Relaxed point defects in Mo3O2S4 (Cm)

Each is one defect in a periodic cell, named by the atoms that it adds and removes. Nearby atoms may have rearranged, and its site needn't be the most stable one. Unless it was free, the lattice is the bulk crystal's, which may come from another functional.

One S vacancy (Mo36O24S47, charge -3, atomic moments summing to 0.9 μB), loosely relaxed in r2SCAN+rVV10:
107
Lattice="-1.3995 0 -12.1023 -7.1973 -9.1393 6.2695 -7.1973 9.1393 6.2695" pbc="T T T"
O -1.38 0.043 -10.965
S -6.003 -1.507 -7.478
S -6.004 1.511 -7.455
O -3.363 -0.003 -7.152
O -5.985 -4.534 -7.145
O -5.991 4.557 -7.067
Mo -6.821 -6.031 -5.987
Mo -1.664 -0.01 -6.021
Mo -6.799 -3.143 -5.901
Mo -4.165 -1.453 -5.944
Mo -6.929 -0.016 -5.856
Mo -4.158 1.438 -5.935
Mo -6.792 3.114 -5.853
Mo -6.794 6.011 -5.867
O -5.975 -4.615 -4.758
O -3.292 -0.011 -4.779
O -5.929 4.564 -4.696
O -8.55 -0.034 -4.615
S -3.304 -3.068 -4.395
S -3.285 3.052 -4.382
S -8.54 -3.221 -4.261
S -5.93 -1.545 -4.324
S -5.914 1.497 -4.306
S -8.554 3.047 -4.232
S -8.553 6.091 -4.247
S -2.677 -1.51 -1.486
S -2.706 1.504 -1.55
S -7.937 -7.619 -1.35
S -5.308 -3.045 -1.4
S -5.331 3.042 -1.421
S -10.565 -6.084 -1.263
S -10.566 -3.054 -1.256
S -7.942 -1.512 -1.321
S -13.194 1.496 -1.251
S -7.955 1.511 -1.327
S -10.585 3.041 -1.268
S -10.573 6.085 -1.28
S -7.938 7.612 -1.347
S -13.191 -1.534 -1.201
O -5.299 0.004 -1.013
O -7.944 4.557 -0.952
O -7.924 -4.567 -0.935
O -10.572 0.001 -0.867
Mo -3.458 -3.114 0.118
Mo -3.582 0.027 0.112
Mo -3.457 3.116 0.072
Mo -6.221 -4.569 0.199
Mo -6.085 -1.433 0.203
Mo -6.102 1.445 0.197
Mo -6.241 4.556 0.187
Mo -8.722 -6.02 0.266
Mo -11.49 -4.571 0.342
Mo -8.73 -3.122 0.276
Mo -11.362 -1.445 0.342
Mo -8.883 0.007 0.278
Mo -11.397 1.45 0.334
Mo -8.744 3.121 0.266
Mo -11.517 4.567 0.309
Mo -8.734 6.006 0.255
Mo -14.139 0.008 0.368
O -7.857 -4.573 1.431
O -5.222 0.019 1.365
O -7.875 4.565 1.427
O -10.523 0.001 1.513
S -2.464 1.59 1.629
S -5.218 -6.093 1.74
S -5.21 -3.053 1.748
S -2.571 -1.485 1.652
S -5.2 3.049 1.729
S -5.213 6.062 1.728
S -7.851 -7.644 1.803
S -7.856 -1.505 1.821
S -7.868 1.52 1.825
S -7.856 7.615 1.805
S -10.492 -3.059 1.899
S -13.136 -1.495 1.945
S -13.257 1.581 1.931
S -10.524 3.052 1.879
S -7.246 -6.089 4.597
S -7.238 -3.051 4.664
S -7.237 3.033 4.725
S -7.236 6.063 4.7
S -12.515 -3.071 4.847
S -9.86 -1.533 4.783
S -9.865 1.497 4.796
S -12.497 3.051 4.863
O -9.915 -4.589 5.108
O -7.228 -0.023 5.11
O -12.489 -0.015 5.246
O -9.865 4.565 5.182
Mo -8.037 -7.683 6.175
Mo -8.151 -4.595 6.202
Mo -8.016 -1.492 6.31
Mo -8.019 1.418 6.325
Mo -8.161 4.561 6.317
Mo -8.014 7.698 6.28
Mo -10.654 -3.151 6.358
Mo -10.79 -0.026 6.389
Mo -10.657 3.113 6.391
Mo -13.292 -1.464 6.452
Mo -13.288 1.436 6.452
O -9.754 -4.597 7.49
O -12.428 -0.02 7.617
O -9.793 4.569 7.55
S -9.77 -1.555 7.929
S -9.785 1.488 7.94
O -14.4 -0.044 11.295

One Mo vacancy (Mo35O24S48, charge -4), loosely relaxed in r2SCAN+rVV10:
107
Lattice="-1.3995 0 -12.1023 -7.1973 -9.1393 6.2695 -7.1973 9.1393 6.2695" pbc="T T T"
O -1.415 -0.007 -10.917
S -5.999 -1.543 -7.483
S -5.996 1.49 -7.479
O -3.336 -0.011 -7.173
O -5.993 -4.604 -7.097
O -5.978 4.545 -7.092
Mo -4.144 -1.447 -5.959
Mo -1.639 -0.008 -6.028
Mo -4.141 1.417 -5.955
Mo -6.827 -6.047 -5.888
Mo -6.785 -3.161 -5.884
Mo -6.923 -0.026 -5.878
Mo -6.777 3.105 -5.881
Mo -6.766 6.007 -5.882
O -3.269 -0.014 -4.789
O -5.924 -4.607 -4.723
O -5.91 4.547 -4.719
O -8.554 -0.026 -4.644
S -3.278 -3.05 -4.411
S -3.264 3.011 -4.4
S -8.591 -6.1 -4.26
S -8.553 -3.09 -4.259
S -5.909 -1.543 -4.331
S -5.909 1.485 -4.329
S -8.534 3.039 -4.251
S -8.528 6.076 -4.258
S -2.683 -1.538 -1.503
S -2.719 1.495 -1.506
S -7.907 -7.643 -1.368
S -5.28 -3.103 -1.435
S -7.897 -1.589 -1.368
S -5.348 3.027 -1.429
S -7.914 7.626 -1.369
S -10.548 -6.133 -1.287
S -10.54 -3.138 -1.297
S -8.002 1.486 -1.34
S -10.543 3.073 -1.252
S -10.559 6.094 -1.285
S -13.165 -1.494 -1.191
S -13.273 1.49 -1.192
O -7.895 -4.629 -0.977
O -5.317 -0.034 -1.043
O -7.923 4.596 -0.969
O -10.46 -0.216 -0.895
Mo -3.446 -3.159 0.098
Mo -3.623 -0.024 0.101
Mo -3.503 3.102 0.098
Mo -8.698 -6.058 0.242
Mo -6.201 -4.62 0.168
Mo -8.695 -3.186 0.24
Mo -6.075 -1.499 0.168
Mo -8.888 -0.116 0.241
Mo -6.132 1.412 0.169
Mo -8.763 3.144 0.24
Mo -6.24 4.571 0.169
Mo -8.709 6.037 0.239
Mo -11.472 -4.623 0.317
Mo -11.268 -1.506 0.313
Mo -11.475 4.564 0.312
Mo -14.155 0.027 0.386
O -5.251 -0.032 1.334
O -7.826 -4.627 1.409
O -7.856 4.597 1.401
O -10.391 -0.215 1.469
S -5.192 -6.123 1.731
S -5.197 -3.107 1.723
S -2.598 -1.536 1.653
S -2.632 1.496 1.656
S -5.266 3.029 1.719
S -5.221 6.073 1.729
S -7.821 -7.649 1.802
S -7.813 -1.582 1.797
S -7.917 1.483 1.774
S -10.453 3.083 1.837
S -7.831 7.628 1.8
S -10.449 -3.14 1.878
S -13.083 -1.489 1.915
S -13.163 1.493 1.889
S -7.285 -6.097 4.698
S -7.243 -3.089 4.698
S -7.223 3.036 4.694
S -7.215 6.077 4.7
S -12.501 -3.063 4.831
S -9.86 -1.54 4.764
S -9.848 1.496 4.762
S -12.47 3.013 4.828
O -7.222 -0.024 5.083
O -9.898 -4.593 5.155
O -12.468 -0.019 5.225
O -9.839 4.541 5.158
Mo -8.081 -7.71 6.295
Mo -8.2 -4.589 6.299
Mo -8.02 -1.471 6.293
Mo -8.01 1.425 6.297
Mo -8.143 4.552 6.3
Mo -8.043 7.681 6.296
Mo -10.671 -3.142 6.368
Mo -13.275 -1.456 6.437
Mo -10.774 -0.019 6.37
Mo -13.264 1.422 6.438
Mo -10.633 3.096 6.369
O -9.832 -4.594 7.536
O -9.773 4.543 7.535
O -12.403 -0.019 7.604
S -9.773 -1.539 7.922
S -9.761 1.492 7.93
O -14.483 -0.01 11.356

One Mo vacancy (Mo35O24S48, charge -5, atomic moments summing to 0.8 μB), loosely relaxed in r2SCAN+rVV10:
107
Lattice="-1.3995 0 -12.1023 -7.1973 -9.1393 6.2695 -7.1973 9.1393 6.2695" pbc="T T T"
O -1.421 0.009 -10.916
S -6 -1.527 -7.484
S -5.999 1.505 -7.479
O -3.339 0 -7.174
O -6.003 -4.581 -7.1
O -5.978 4.563 -7.093
Mo -4.144 -1.44 -5.959
Mo -1.643 0.005 -6.028
Mo -4.144 1.43 -5.956
Mo -6.83 -6.023 -5.889
Mo -6.792 -3.143 -5.884
Mo -6.926 -0.01 -5.879
Mo -6.779 3.123 -5.882
Mo -6.769 6.027 -5.885
O -3.272 -0.002 -4.789
O -5.935 -4.585 -4.721
O -5.91 4.564 -4.722
O -8.557 -0.01 -4.644
S -3.281 -3.047 -4.409
S -3.266 3.024 -4.4
S -8.585 -6.093 -4.259
S -8.558 -3.077 -4.259
S -5.91 -1.528 -4.332
S -5.912 1.501 -4.331
S -8.538 3.058 -4.253
S -8.534 6.096 -4.262
S -2.693 -1.521 -1.506
S -2.726 1.512 -1.505
S -7.908 -7.632 -1.37
S -5.288 -3.091 -1.438
S -7.909 -1.574 -1.368
S -5.356 3.045 -1.426
S -7.916 7.638 -1.367
S -10.55 -6.121 -1.291
S -10.542 -3.12 -1.298
S -8.01 1.498 -1.342
S -10.566 3.07 -1.254
S -10.562 6.097 -1.289
S -13.17 -1.48 -1.196
S -13.259 1.509 -1.201
O -7.898 -4.618 -0.977
O -5.328 -0.021 -1.042
O -7.928 4.609 -0.972
O -10.473 -0.19 -0.902
Mo -3.454 -3.142 0.097
Mo -3.634 -0.01 0.1
Mo -3.509 3.117 0.098
Mo -8.702 -6.048 0.24
Mo -6.205 -4.608 0.167
Mo -8.701 -3.173 0.238
Mo -6.085 -1.492 0.167
Mo -8.894 -0.094 0.24
Mo -6.142 1.427 0.169
Mo -8.769 3.141 0.241
Mo -6.251 4.591 0.17
Mo -8.712 6.046 0.238
Mo -11.469 -4.611 0.314
Mo -11.282 -1.49 0.311
Mo -11.489 4.585 0.312
Mo -14.147 0.034 0.382
O -5.262 -0.021 1.332
O -7.83 -4.616 1.407
O -7.862 4.61 1.403
O -10.405 -0.189 1.471
S -5.195 -6.11 1.733
S -5.205 -3.094 1.725
S -2.607 -1.519 1.653
S -2.639 1.51 1.655
S -5.274 3.046 1.717
S -5.225 6.086 1.73
S -7.824 -7.637 1.803
S -7.825 -1.568 1.796
S -7.926 1.494 1.776
S -10.476 3.079 1.84
S -7.834 7.641 1.799
S -10.453 -3.122 1.875
S -13.087 -1.475 1.913
S -13.142 1.51 1.889
S -7.28 -6.089 4.695
S -7.25 -3.076 4.698
S -7.227 3.054 4.694
S -7.224 6.095 4.701
S -12.504 -3.049 4.831
S -9.863 -1.526 4.765
S -9.852 1.511 4.76
S -12.473 3.025 4.827
O -7.225 -0.009 5.083
O -9.9 -4.58 5.156
O -12.469 -0.004 5.226
O -9.846 4.556 5.158
Mo -8.085 -7.699 6.294
Mo -8.2 -4.581 6.3
Mo -8.023 -1.456 6.293
Mo -8.014 1.442 6.296
Mo -8.149 4.569 6.299
Mo -8.054 7.705 6.294
Mo -10.673 -3.128 6.369
Mo -13.275 -1.442 6.438
Mo -10.774 -0.004 6.371
Mo -13.267 1.436 6.438
Mo -10.637 3.109 6.37
O -9.834 -4.581 7.536
O -9.779 4.559 7.534
O -12.404 -0.004 7.605
S -9.775 -1.524 7.923
S -9.763 1.507 7.932
O -14.49 0.006 11.353

One Mo vacancy (Mo35O24S48, charge -3, atomic moments summing to 0.9 μB), loosely relaxed in r2SCAN+rVV10:
107
Lattice="-1.3995 0 -12.1023 -7.1973 -9.1393 6.2695 -7.1973 9.1393 6.2695" pbc="T T T"
O -1.409 0.008 -10.918
S -6.007 -1.526 -7.486
S -6.004 1.503 -7.481
O -3.348 -0.007 -7.173
O -6.008 -4.574 -7.1
O -5.988 4.558 -7.094
Mo -4.155 -1.444 -5.959
Mo -1.65 -0.003 -6.029
Mo -4.151 1.423 -5.955
Mo -6.814 -6.019 -5.889
Mo -6.799 -3.135 -5.885
Mo -6.931 -0.012 -5.88
Mo -6.786 3.116 -5.883
Mo -6.772 6.018 -5.883
O -3.28 -0.009 -4.791
O -5.938 -4.577 -4.722
O -5.92 4.559 -4.719
O -8.561 -0.013 -4.645
S -3.291 -3.049 -4.409
S -3.274 3.017 -4.402
S -8.579 -6.085 -4.261
S -8.562 -3.073 -4.259
S -5.918 -1.526 -4.33
S -5.918 1.498 -4.33
S -8.542 3.05 -4.252
S -8.529 6.088 -4.257
S -2.681 -1.525 -1.502
S -2.716 1.51 -1.506
S -7.915 -7.636 -1.367
S -5.281 -3.09 -1.434
S -7.897 -1.582 -1.364
S -5.351 3.035 -1.43
S -7.925 7.631 -1.368
S -10.556 -6.126 -1.287
S -10.543 -3.133 -1.295
S -8.011 1.494 -1.336
S -10.548 3.069 -1.259
S -10.574 6.095 -1.288
S -13.165 -1.479 -1.191
S -13.26 1.496 -1.2
O -7.9 -4.62 -0.976
O -5.317 -0.018 -1.043
O -7.932 4.602 -0.97
O -10.449 -0.23 -0.908
Mo -3.446 -3.146 0.097
Mo -3.622 -0.01 0.1
Mo -3.502 3.113 0.097
Mo -8.705 -6.05 0.241
Mo -6.205 -4.608 0.169
Mo -8.698 -3.182 0.24
Mo -6.074 -1.485 0.169
Mo -8.892 -0.113 0.243
Mo -6.134 1.423 0.169
Mo -8.788 3.168 0.241
Mo -6.245 4.575 0.169
Mo -8.721 6.04 0.238
Mo -11.484 -4.616 0.316
Mo -11.267 -1.5 0.312
Mo -11.501 4.572 0.311
Mo -14.155 0.063 0.385
O -5.25 -0.016 1.334
O -7.831 -4.619 1.409
O -7.865 4.603 1.4
O -10.38 -0.229 1.482
S -5.198 -6.112 1.729
S -5.197 -3.094 1.723
S -2.597 -1.521 1.651
S -2.628 1.51 1.655
S -5.267 3.037 1.72
S -5.225 6.079 1.727
S -7.83 -7.643 1.8
S -7.813 -1.578 1.795
S -7.926 1.492 1.772
S -10.459 3.08 1.841
S -7.842 7.632 1.798
S -10.454 -3.135 1.874
S -13.083 -1.475 1.913
S -13.149 1.498 1.894
S -7.272 -6.085 4.694
S -7.251 -3.071 4.695
S -7.23 3.047 4.692
S -7.218 6.09 4.698
S -12.507 -3.057 4.832
S -9.869 -1.528 4.763
S -9.857 1.506 4.762
S -12.477 3.024 4.829
O -7.229 -0.011 5.082
O -9.896 -4.583 5.154
O -12.478 -0.011 5.225
O -9.843 4.553 5.157
Mo -8.075 -7.695 6.294
Mo -8.197 -4.579 6.297
Mo -8.028 -1.456 6.292
Mo -8.018 1.438 6.295
Mo -8.147 4.564 6.299
Mo -8.038 7.692 6.295
Mo -10.673 -3.133 6.367
Mo -13.284 -1.449 6.437
Mo -10.784 -0.009 6.369
Mo -13.272 1.43 6.438
Mo -10.639 3.107 6.368
O -9.829 -4.584 7.534
O -9.777 4.555 7.534
O -12.413 -0.012 7.603
S -9.781 -1.528 7.921
S -9.77 1.501 7.927
O -14.477 0.005 11.356
